Relaxed structures from a DFT study of Ag at the Σ11 (332)[1-10] symmetric tilt grain boundary in fcc Cu

They can include metastable forms and reference structures, such as a clean host or a free molecule. Learned potentials proposed many of the starting structures, and made any amorphous part.

A periodic cell (AgCu247), relaxed in r2SCAN with the first 40 atoms held:
248
Lattice="10.1135 0 0 5.0567 11.8591 0 0 0 24.1077" pbc="T T T"
Cu 1.264 0.145 0.593
Cu 3.793 0.145 0.593
Cu 6.321 0.145 0.593
Cu 8.849 0.145 0.593
Cu 2.528 2.314 0.646
Cu 5.057 2.314 0.646
Cu 7.585 2.314 0.646
Cu 10.113 2.314 0.646
Cu 3.793 4.415 1.07
Cu 6.321 4.415 1.07
Cu 8.849 4.415 1.07
Cu 11.377 4.415 1.07
Cu 5.057 6.715 1.414
Cu 7.585 6.715 1.414
Cu 10.113 6.715 1.414
Cu 12.641 6.715 1.414
Cu 6.321 8.959 1.498
Cu 8.849 8.959 1.498
Cu 11.377 8.959 1.498
Cu 13.906 8.959 1.498
Cu 3.793 3.03 22.609
Cu 6.321 3.03 22.609
Cu 8.849 3.03 22.609
Cu 11.377 3.03 22.609
Cu 2.528 0.786 22.694
Cu 5.057 0.786 22.694
Cu 7.585 0.786 22.694
Cu 10.113 0.786 22.694
Cu 6.321 10.344 23.037
Cu 8.849 10.344 23.037
Cu 11.377 10.344 23.037
Cu 13.906 10.344 23.037
Cu 3.793 6.074 23.515
Cu 6.321 6.074 23.515
Cu 8.849 6.074 23.515
Cu 11.377 6.074 23.515
Cu 5.057 8.244 23.462
Cu 7.585 8.244 23.462
Cu 10.113 8.244 23.462
Cu 12.641 8.244 23.462
Cu 5.057 10.944 2.36
Cu 7.585 10.944 2.36
Cu 10.114 10.945 2.361
Cu 12.642 10.945 2.361
Cu 1.264 1.302 2.695
Cu 3.792 1.303 2.695
Cu 6.321 1.304 2.696
Cu 8.849 1.303 2.695
Cu 2.528 3.444 2.98
Cu 5.056 3.446 2.984
Cu 7.584 3.446 2.984
Cu 10.112 3.444 2.98
Cu 3.792 5.646 3.293
Cu 6.32 5.646 3.295
Cu 8.849 5.646 3.293
Cu 11.377 5.645 3.291
Cu 5.056 7.878 3.576
Cu 7.584 7.878 3.576
Cu 10.113 7.878 3.575
Cu 12.641 7.878 3.575
Cu 6.32 9.931 4.18
Cu 8.848 9.93 4.179
Cu 11.376 9.93 4.179
Cu 13.905 9.93 4.179
Cu 2.526 0.221 4.611
Cu 5.055 0.222 4.611
Cu 7.583 0.223 4.611
Cu 10.112 0.221 4.61
Cu 1.262 2.399 4.913
Cu 3.791 2.4 4.916
Cu 6.319 2.403 4.919
Cu 8.847 2.4 4.916
Cu 2.528 4.579 5.199
Cu 5.056 4.585 5.208
Cu 7.584 4.585 5.208
Cu 10.112 4.579 5.199
Cu 3.793 6.778 5.513
Cu 6.321 6.778 5.516
Cu 8.848 6.778 5.513
Cu 11.377 6.777 5.508
Cu 5.056 8.892 6.019
Cu 7.584 8.892 6.019
Cu 10.113 8.89 6.018
Cu 12.641 8.89 6.019
Cu 6.32 10.998 6.533
Cu 8.846 11.001 6.527
Cu 11.377 11.001 6.526
Cu 13.908 11 6.528
Cu 2.528 1.33 6.837
Cu 5.058 1.329 6.841
Cu 7.584 1.329 6.841
Cu 10.114 1.33 6.837
Cu 3.796 3.509 7.129
Cu 6.322 3.514 7.133
Cu 8.849 3.508 7.129
Cu 11.379 3.507 7.125
Cu 2.531 5.68 7.413
Cu 5.058 5.694 7.434
Cu 7.587 5.694 7.435
Cu 10.113 5.68 7.414
Cu 11.377 7.841 7.851
Cu 3.794 7.854 7.856
Cu 6.321 7.853 7.856
Cu 8.848 7.854 7.856
Cu 5.058 9.904 8.48
Cu 7.582 9.904 8.479
Cu 10.103 9.917 8.457
Cu 12.65 9.917 8.457
Cu 1.263 0.275 8.756
Cu 3.787 0.276 8.754
Cu 6.32 0.268 8.76
Cu 8.853 0.276 8.754
Cu 2.53 2.469 9.062
Cu 5.061 2.465 9.068
Cu 7.583 2.465 9.068
Cu 10.114 2.469 9.062
Cu 3.803 4.597 9.355
Cu 6.32 4.611 9.357
Cu 8.838 4.597 9.355
Cu 11.377 4.599 9.352
Cu 10.076 6.759 9.63
Cu 12.675 6.76 9.63
Cu 5.065 6.83 9.674
Cu 7.573 6.83 9.674
Ag 11.374 8.744 10.639
Cu 3.852 8.815 10.569
Cu 6.318 8.821 10.569
Cu 8.783 8.815 10.568
Cu 5.061 11.079 10.647
Cu 7.577 11.079 10.647
Cu 10.09 11.105 10.649
Cu 12.662 11.105 10.649
Cu 1.266 1.527 10.985
Cu 3.79 1.528 10.988
Cu 6.323 1.52 10.994
Cu 8.857 1.528 10.988
Cu 2.526 3.631 11.405
Cu 5.057 3.621 11.41
Cu 7.584 3.621 11.41
Cu 10.115 3.631 11.405
Cu 3.797 5.795 11.458
Cu 6.319 5.79 11.46
Cu 8.84 5.795 11.458
Cu 11.375 5.814 11.453
Cu 5.062 9.561 12.714
Cu 7.576 9.561 12.714
Cu 6.319 11.735 12.654
Cu 8.837 11.736 12.657
Cu 11.376 11.716 12.653
Cu 13.914 11.736 12.657
Cu 10.082 9.58 12.784
Cu 12.669 9.58 12.783
Cu 3.789 7.455 13.126
Cu 6.318 7.453 13.122
Cu 8.847 7.455 13.127
Cu 11.375 7.449 13.166
Cu 1.264 2.913 13.544
Cu 3.791 2.911 13.547
Cu 8.849 2.911 13.546
Cu 2.525 5.157 13.463
Cu 5.054 5.155 13.467
Cu 7.583 5.155 13.467
Cu 10.112 5.157 13.463
Cu 6.321 2.912 13.552
Cu 2.524 0.935 14.428
Cu 5.056 0.928 14.422
Cu 7.583 0.928 14.422
Cu 10.115 0.934 14.428
Cu 6.319 10.572 14.761
Cu 8.839 10.578 14.774
Cu 11.376 10.574 14.779
Cu 13.912 10.577 14.773
Cu 5.056 8.422 15.042
Cu 7.583 8.422 15.042
Cu 10.108 8.421 15.064
Cu 12.644 8.421 15.064
Cu 3.789 6.218 15.352
Cu 6.319 6.22 15.35
Cu 8.848 6.218 15.352
Cu 11.375 6.212 15.363
Cu 2.528 3.984 15.628
Cu 5.056 3.986 15.63
Cu 7.585 3.986 15.63
Cu 10.113 3.984 15.628
Cu 3.793 1.935 16.246
Cu 6.32 1.935 16.244
Cu 8.848 1.935 16.246
Cu 1.264 1.938 16.251
Cu 5.058 11.646 16.68
Cu 7.583 11.646 16.681
Cu 10.112 11.646 16.682
Cu 12.643 11.646 16.682
Cu 6.321 9.461 16.977
Cu 8.847 9.462 16.985
Cu 11.378 9.461 16.989
Cu 13.908 9.462 16.984
Cu 5.055 7.276 17.266
Cu 7.584 7.276 17.266
Cu 10.112 7.273 17.275
Cu 12.641 7.273 17.275
Cu 3.793 5.081 17.573
Cu 6.321 5.083 17.572
Cu 8.85 5.081 17.573
Cu 11.378 5.078 17.577
Cu 2.529 2.972 18.086
Cu 5.057 2.973 18.084
Cu 7.584 2.973 18.084
Cu 10.111 2.972 18.086
Cu 1.262 0.864 18.598
Cu 3.791 0.863 18.597
Cu 6.319 0.863 18.597
Cu 8.847 0.863 18.597
Cu 5.057 10.527 18.902
Cu 7.583 10.527 18.902
Cu 10.112 10.527 18.905
Cu 12.642 10.527 18.904
Cu 3.791 8.342 19.193
Cu 6.319 8.342 19.189
Cu 8.847 8.341 19.193
Cu 11.375 8.341 19.195
Cu 5.055 6.161 19.493
Cu 7.584 6.161 19.493
Cu 10.112 6.159 19.497
Cu 12.64 6.159 19.497
Cu 3.792 4.01 19.924
Cu 6.32 4.011 19.923
Cu 8.848 4.01 19.924
Cu 11.377 4.008 19.925
Cu 2.528 1.958 20.536
Cu 5.056 1.958 20.535
Cu 7.584 1.958 20.535
Cu 10.112 1.958 20.535
Cu 6.321 11.583 20.814
Cu 8.849 11.583 20.814
Cu 11.378 11.583 20.814
Cu 13.907 11.583 20.814
Cu 5.057 9.381 21.124
Cu 7.585 9.381 21.124
Cu 10.113 9.381 21.125
Cu 12.642 9.381 21.125
Cu 3.793 7.237 21.412
Cu 6.321 7.237 21.411
Cu 8.849 7.237 21.412
Cu 11.378 7.237 21.413
Cu 2.529 5.017 21.747
Cu 5.057 5.017 21.746
Cu 7.585 5.018 21.746
Cu 10.113 5.017 21.747

A periodic cell (AgCu247), relaxed in r2SCAN with the first 40 atoms held:
248
Lattice="10.1135 0 0 5.0567 11.8591 0 0 0 24.1077" pbc="T T T"
Cu 1.264 0.145 0.593
Cu 3.793 0.145 0.593
Cu 6.321 0.145 0.593
Cu 8.849 0.145 0.593
Cu 2.528 2.314 0.646
Cu 5.057 2.314 0.646
Cu 7.585 2.314 0.646
Cu 10.113 2.314 0.646
Cu 3.793 4.415 1.07
Cu 6.321 4.415 1.07
Cu 8.849 4.415 1.07
Cu 11.377 4.415 1.07
Cu 5.057 6.715 1.414
Cu 7.585 6.715 1.414
Cu 10.113 6.715 1.414
Cu 12.641 6.715 1.414
Cu 6.321 8.959 1.498
Cu 8.849 8.959 1.498
Cu 11.377 8.959 1.498
Cu 13.906 8.959 1.498
Cu 3.793 3.03 22.609
Cu 6.321 3.03 22.609
Cu 8.849 3.03 22.609
Cu 11.377 3.03 22.609
Cu 2.528 0.786 22.694
Cu 5.057 0.786 22.694
Cu 7.585 0.786 22.694
Cu 10.113 0.786 22.694
Cu 6.321 10.344 23.037
Cu 8.849 10.344 23.037
Cu 11.377 10.344 23.037
Cu 13.906 10.344 23.037
Cu 3.793 6.074 23.515
Cu 6.321 6.074 23.515
Cu 8.849 6.074 23.515
Cu 11.377 6.074 23.515
Cu 5.057 8.244 23.462
Cu 7.585 8.244 23.462
Cu 10.113 8.244 23.462
Cu 12.641 8.244 23.462
Cu 5.057 10.947 2.361
Cu 7.585 10.947 2.361
Cu 10.113 10.947 2.361
Cu 12.642 10.947 2.361
Cu 1.264 1.304 2.7
Cu 3.792 1.303 2.699
Cu 6.32 1.303 2.699
Cu 8.849 1.303 2.699
Cu 2.527 3.446 2.984
Cu 5.056 3.445 2.983
Cu 7.584 3.445 2.983
Cu 10.113 3.446 2.984
Cu 3.792 5.648 3.292
Cu 6.32 5.647 3.291
Cu 8.849 5.648 3.292
Cu 11.377 5.649 3.294
Cu 5.056 7.884 3.572
Cu 7.585 7.884 3.572
Cu 10.113 7.884 3.573
Cu 12.641 7.884 3.573
Cu 6.32 9.937 4.179
Cu 8.848 9.938 4.18
Cu 11.376 9.937 4.18
Cu 13.904 9.938 4.18
Cu 2.526 0.226 4.618
Cu 5.054 0.225 4.619
Cu 7.583 0.225 4.619
Cu 10.111 0.226 4.619
Cu 1.262 2.404 4.924
Cu 3.79 2.404 4.921
Cu 6.319 2.403 4.92
Cu 8.848 2.404 4.921
Cu 2.526 4.587 5.206
Cu 5.055 4.587 5.202
Cu 7.585 4.587 5.202
Cu 10.113 4.587 5.206
Cu 3.791 6.783 5.508
Cu 6.321 6.783 5.504
Cu 8.851 6.783 5.508
Cu 11.378 6.784 5.51
Cu 5.055 8.897 6.012
Cu 7.586 8.897 6.012
Cu 10.113 8.9 6.015
Cu 12.641 8.9 6.015
Cu 6.32 11.002 6.535
Cu 8.848 11.005 6.542
Cu 11.376 11.004 6.54
Cu 13.905 11.005 6.542
Cu 5.055 1.336 6.848
Cu 7.586 1.336 6.848
Cu 2.528 1.336 6.851
Cu 10.114 1.336 6.851
Cu 3.794 3.523 7.13
Cu 6.322 3.523 7.126
Cu 8.85 3.523 7.13
Cu 11.379 3.52 7.138
Cu 2.527 5.699 7.428
Cu 5.057 5.701 7.421
Cu 7.587 5.701 7.421
Cu 10.117 5.699 7.428
Cu 3.789 7.854 7.843
Cu 6.321 7.853 7.837
Cu 8.852 7.854 7.843
Cu 11.378 7.858 7.846
Cu 5.056 9.892 8.472
Cu 7.584 9.892 8.472
Cu 10.112 9.901 8.48
Cu 12.641 9.902 8.48
Cu 1.263 0.262 8.761
Cu 3.788 0.28 8.774
Cu 6.32 0.282 8.764
Cu 8.852 0.28 8.774
Cu 2.544 2.491 9.066
Cu 5.063 2.493 9.061
Cu 7.58 2.493 9.061
Cu 10.1 2.491 9.066
Cu 6.32 4.639 9.347
Cu 3.796 4.64 9.353
Cu 8.844 4.639 9.353
Cu 11.377 4.628 9.364
Cu 10.114 6.845 9.661
Cu 12.638 6.846 9.661
Cu 5.057 6.851 9.653
Cu 7.581 6.851 9.653
Cu 3.781 8.8 10.569
Cu 6.317 8.796 10.582
Cu 8.854 8.8 10.569
Cu 11.374 8.815 10.568
Cu 5.042 11.011 10.642
Cu 7.595 11.01 10.642
Cu 10.115 11.063 10.64
Cu 12.635 11.063 10.64
Cu 3.868 1.54 10.999
Cu 6.324 1.536 10.988
Cu 8.779 1.541 10.999
Ag 1.267 1.528 11.161
Cu 2.57 3.714 11.417
Cu 5.069 3.658 11.403
Cu 7.572 3.658 11.404
Cu 10.072 3.713 11.417
Cu 6.319 5.832 11.447
Cu 11.376 5.846 11.459
Cu 3.806 5.852 11.452
Cu 8.832 5.851 11.452
Cu 8.834 11.697 12.632
Cu 11.375 11.717 12.637
Cu 13.916 11.697 12.632
Cu 5.033 9.479 12.718
Cu 7.605 9.478 12.719
Cu 10.115 9.544 12.707
Cu 12.636 9.544 12.707
Cu 6.319 11.518 12.71
Cu 3.773 7.434 13.169
Cu 6.317 7.42 13.168
Cu 8.862 7.434 13.169
Cu 11.374 7.46 13.154
Cu 3.789 2.915 13.549
Cu 6.32 2.906 13.545
Cu 8.851 2.916 13.549
Cu 2.529 5.178 13.471
Cu 5.054 5.152 13.464
Cu 7.582 5.152 13.464
Cu 10.108 5.178 13.471
Cu 11.377 2.97 13.611
Cu 2.513 0.915 14.388
Cu 5.047 0.916 14.399
Cu 7.591 0.916 14.398
Cu 10.125 0.916 14.388
Cu 6.319 10.521 14.819
Cu 8.84 10.557 14.751
Cu 11.376 10.564 14.75
Cu 13.911 10.557 14.751
Cu 5.052 8.399 15.071
Cu 7.585 8.399 15.071
Cu 10.112 8.423 15.062
Cu 12.639 8.423 15.062
Cu 3.792 6.208 15.372
Cu 6.318 6.198 15.371
Cu 8.844 6.208 15.372
Cu 11.375 6.219 15.366
Cu 2.531 3.993 15.641
Cu 5.057 3.978 15.631
Cu 7.583 3.978 15.631
Cu 10.109 3.993 15.641
Cu 1.263 1.932 16.225
Cu 3.787 1.926 16.222
Cu 6.32 1.922 16.224
Cu 8.854 1.926 16.222
Cu 5.056 11.643 16.671
Cu 7.585 11.643 16.671
Cu 10.112 11.638 16.663
Cu 12.643 11.638 16.663
Cu 6.321 9.447 17.008
Cu 8.847 9.461 16.983
Cu 11.378 9.462 16.982
Cu 13.908 9.461 16.984
Cu 5.056 7.267 17.285
Cu 7.583 7.266 17.285
Cu 10.111 7.274 17.278
Cu 12.641 7.274 17.278
Cu 3.794 5.075 17.585
Cu 6.321 5.071 17.584
Cu 8.847 5.075 17.585
Cu 11.377 5.08 17.583
Cu 2.527 2.964 18.076
Cu 5.055 2.96 18.073
Cu 7.585 2.96 18.073
Cu 10.112 2.964 18.076
Cu 1.262 0.859 18.588
Cu 3.791 0.857 18.586
Cu 6.319 0.856 18.584
Cu 8.847 0.857 18.586
Cu 5.056 10.527 18.904
Cu 7.585 10.527 18.904
Cu 10.113 10.526 18.898
Cu 12.641 10.526 18.898
Cu 3.79 8.342 19.196
Cu 6.318 8.338 19.206
Cu 8.846 8.342 19.196
Cu 11.375 8.342 19.194
Cu 5.055 6.156 19.505
Cu 7.583 6.156 19.504
Cu 10.111 6.159 19.501
Cu 12.64 6.159 19.501
Cu 3.792 4.002 19.921
Cu 6.32 4 19.92
Cu 8.848 4.002 19.921
Cu 11.376 4.004 19.921
Cu 2.528 1.953 20.53
Cu 5.056 1.951 20.529
Cu 7.584 1.951 20.529
Cu 10.112 1.953 20.53
Cu 6.321 11.583 20.813
Cu 8.85 11.583 20.812
Cu 11.378 11.582 20.811
Cu 13.906 11.582 20.812
Cu 5.056 9.382 21.127
Cu 7.585 9.382 21.127
Cu 10.113 9.382 21.124
Cu 12.641 9.382 21.124
Cu 3.792 7.238 21.415
Cu 6.321 7.236 21.418
Cu 8.849 7.238 21.415
Cu 11.377 7.238 21.414
Cu 2.528 5.015 21.745
Cu 5.057 5.014 21.746
Cu 7.585 5.014 21.746
Cu 10.113 5.015 21.745

A periodic cell (AgCu247), relaxed in r2SCAN with the first 40 atoms held:
248
Lattice="10.1135 0 0 5.0567 11.8591 0 0 0 24.1077" pbc="T T T"
Cu 1.264 0.145 0.593
Cu 3.793 0.145 0.593
Cu 6.321 0.145 0.593
Cu 8.849 0.145 0.593
Cu 2.528 2.314 0.646
Cu 5.057 2.314 0.646
Cu 7.585 2.314 0.646
Cu 10.113 2.314 0.646
Cu 3.793 4.415 1.07
Cu 6.321 4.415 1.07
Cu 8.849 4.415 1.07
Cu 11.377 4.415 1.07
Cu 5.057 6.715 1.414
Cu 7.585 6.715 1.414
Cu 10.113 6.715 1.414
Cu 12.641 6.715 1.414
Cu 6.321 8.959 1.498
Cu 8.849 8.959 1.498
Cu 11.377 8.959 1.498
Cu 13.906 8.959 1.498
Cu 3.793 3.03 22.609
Cu 6.321 3.03 22.609
Cu 8.849 3.03 22.609
Cu 11.377 3.03 22.609
Cu 2.528 0.786 22.694
Cu 5.057 0.786 22.694
Cu 7.585 0.786 22.694
Cu 10.113 0.786 22.694
Cu 6.321 10.344 23.037
Cu 8.849 10.344 23.037
Cu 11.377 10.344 23.037
Cu 13.906 10.344 23.037
Cu 3.793 6.074 23.515
Cu 6.321 6.074 23.515
Cu 8.849 6.074 23.515
Cu 11.377 6.074 23.515
Cu 5.057 8.244 23.462
Cu 7.585 8.244 23.462
Cu 10.113 8.244 23.462
Cu 12.641 8.244 23.462
Cu 5.057 10.945 2.359
Cu 7.584 10.945 2.358
Cu 10.113 10.945 2.358
Cu 12.643 10.945 2.358
Cu 1.263 1.296 2.699
Cu 3.792 1.297 2.7
Cu 6.32 1.297 2.7
Cu 8.849 1.296 2.699
Cu 2.529 3.436 2.981
Cu 5.056 3.439 2.985
Cu 7.583 3.436 2.982
Cu 10.113 3.435 2.979
Cu 3.792 5.641 3.291
Cu 6.32 5.641 3.291
Cu 8.848 5.635 3.283
Cu 11.378 5.635 3.283
Cu 5.056 7.877 3.573
Cu 7.583 7.877 3.57
Cu 10.113 7.876 3.564
Cu 12.643 7.877 3.57
Cu 6.319 9.933 4.175
Cu 8.846 9.932 4.171
Cu 11.378 9.932 4.171
Cu 13.905 9.933 4.175
Cu 2.523 0.217 4.618
Cu 5.055 0.216 4.619
Cu 7.586 0.217 4.618
Cu 10.111 0.215 4.622
Cu 1.262 2.391 4.92
Cu 3.792 2.39 4.924
Cu 6.318 2.39 4.924
Cu 8.848 2.39 4.92
Cu 2.53 4.568 5.2
Cu 5.056 4.573 5.206
Cu 7.582 4.568 5.2
Cu 10.113 4.566 5.196
Cu 3.793 6.769 5.504
Cu 6.32 6.769 5.504
Cu 8.846 6.756 5.484
Cu 11.381 6.756 5.484
Cu 5.056 8.892 6.006
Cu 7.581 8.893 6.004
Cu 10.113 8.873 5.98
Cu 12.644 8.893 6.004
Cu 6.315 10.992 6.549
Cu 8.833 11.002 6.53
Cu 11.391 11.002 6.53
Cu 13.909 10.992 6.549
Cu 2.524 1.326 6.853
Cu 5.056 1.318 6.859
Cu 7.589 1.326 6.853
Cu 10.113 1.324 6.854
Cu 3.797 3.5 7.136
Cu 6.319 3.5 7.136
Cu 8.85 3.504 7.132
Cu 11.379 3.504 7.132
Cu 2.542 5.664 7.42
Cu 5.058 5.678 7.427
Cu 7.573 5.664 7.42
Cu 10.114 5.665 7.414
Cu 3.803 7.829 7.823
Cu 6.31 7.829 7.823
Cu 8.815 7.769 7.776
Cu 11.411 7.769 7.777
Cu 5.055 9.874 8.506
Cu 7.522 9.863 8.505
Cu 12.702 9.863 8.505
Ag 10.112 9.826 8.576
Cu 1.26 0.27 8.778
Cu 3.772 0.305 8.789
Cu 6.339 0.305 8.789
Cu 8.851 0.27 8.778
Cu 2.525 2.492 9.077
Cu 5.058 2.488 9.082
Cu 7.591 2.492 9.077
Cu 10.115 2.487 9.072
Cu 3.793 4.635 9.356
Cu 6.32 4.635 9.356
Cu 8.85 4.643 9.352
Cu 11.376 4.643 9.352
Cu 10.111 6.881 9.64
Cu 5.055 6.863 9.665
Cu 7.579 6.868 9.656
Cu 12.644 6.868 9.656
Cu 3.79 8.811 10.628
Cu 6.314 8.811 10.628
Cu 5.054 11.07 10.661
Cu 7.59 11.058 10.666
Cu 10.11 11.133 10.737
Cu 12.631 11.058 10.666
Cu 8.831 8.748 10.75
Cu 11.388 8.747 10.751
Cu 1.266 1.538 10.993
Cu 3.79 1.55 11.011
Cu 6.33 1.55 11.011
Cu 8.854 1.538 10.993
Cu 2.522 3.659 11.399
Cu 5.057 3.656 11.403
Cu 7.591 3.659 11.4
Cu 10.113 3.657 11.396
Cu 3.789 5.833 11.448
Cu 6.32 5.833 11.448
Cu 8.85 5.851 11.443
Cu 11.372 5.851 11.443
Cu 5.052 9.581 12.738
Cu 6.312 11.751 12.662
Cu 8.827 11.76 12.685
Cu 11.39 11.759 12.685
Cu 13.905 11.751 12.661
Cu 7.571 9.588 12.763
Cu 10.109 9.599 12.78
Cu 12.648 9.588 12.763
Cu 3.787 7.472 13.132
Cu 6.316 7.472 13.132
Cu 8.845 7.476 13.144
Cu 11.371 7.476 13.144
Cu 1.261 2.924 13.531
Cu 3.79 2.92 13.532
Cu 6.32 2.921 13.533
Cu 8.849 2.924 13.532
Cu 2.522 5.173 13.454
Cu 5.053 5.171 13.456
Cu 7.584 5.173 13.454
Cu 10.11 5.173 13.452
Cu 2.517 0.954 14.441
Cu 5.053 0.951 14.44
Cu 7.59 0.954 14.441
Cu 10.11 0.952 14.433
Cu 6.314 10.59 14.776
Cu 8.842 10.589 14.788
Cu 11.376 10.589 14.788
Cu 13.904 10.59 14.776
Cu 5.053 8.434 15.051
Cu 7.579 8.433 15.06
Cu 10.109 8.433 15.067
Cu 12.639 8.433 15.06
Cu 3.788 6.226 15.347
Cu 6.317 6.226 15.348
Cu 8.846 6.225 15.351
Cu 11.373 6.225 15.351
Cu 2.526 3.991 15.617
Cu 5.055 3.99 15.618
Cu 7.583 3.991 15.618
Cu 10.111 3.992 15.617
Cu 1.26 1.95 16.26
Cu 3.789 1.948 16.258
Cu 6.32 1.948 16.258
Cu 8.849 1.95 16.26
Cu 5.054 11.657 16.686
Cu 7.581 11.657 16.69
Cu 10.111 11.656 16.692
Cu 12.641 11.657 16.69
Cu 6.319 9.47 16.986
Cu 8.847 9.469 16.992
Cu 11.377 9.469 16.992
Cu 13.906 9.47 16.986
Cu 5.054 7.281 17.266
Cu 7.582 7.279 17.27
Cu 10.111 7.278 17.273
Cu 12.639 7.279 17.27
Cu 3.792 5.085 17.566
Cu 6.32 5.085 17.567
Cu 8.848 5.084 17.568
Cu 11.377 5.084 17.568
Cu 2.526 2.981 18.091
Cu 5.055 2.981 18.09
Cu 7.583 2.981 18.091
Cu 10.111 2.982 18.093
Cu 1.261 0.871 18.604
Cu 3.789 0.871 18.604
Cu 6.318 0.871 18.604
Cu 8.847 0.871 18.604
Cu 5.055 10.532 18.906
Cu 7.583 10.532 18.907
Cu 10.112 10.531 18.909
Cu 12.641 10.532 18.907
Cu 3.79 8.345 19.192
Cu 6.318 8.345 19.192
Cu 8.846 8.344 19.195
Cu 11.375 8.344 19.195
Cu 5.054 6.163 19.492
Cu 7.583 6.162 19.493
Cu 10.111 6.161 19.494
Cu 12.64 6.162 19.493
Cu 3.791 4.016 19.925
Cu 6.319 4.016 19.926
Cu 8.847 4.015 19.927
Cu 11.376 4.015 19.927
Cu 2.526 1.963 20.539
Cu 5.055 1.964 20.539
Cu 7.583 1.963 20.539
Cu 10.111 1.963 20.539
Cu 6.321 11.585 20.816
Cu 8.849 11.585 20.817
Cu 11.378 11.585 20.817
Cu 13.906 11.585 20.816
Cu 5.056 9.382 21.124
Cu 7.584 9.382 21.125
Cu 10.113 9.381 21.126
Cu 12.641 9.382 21.125
Cu 3.792 7.238 21.411
Cu 6.321 7.237 21.411
Cu 8.849 7.237 21.412
Cu 11.378 7.237 21.412
Cu 2.528 5.018 21.748
Cu 5.056 5.019 21.747
Cu 7.584 5.018 21.748
Cu 10.113 5.018 21.748
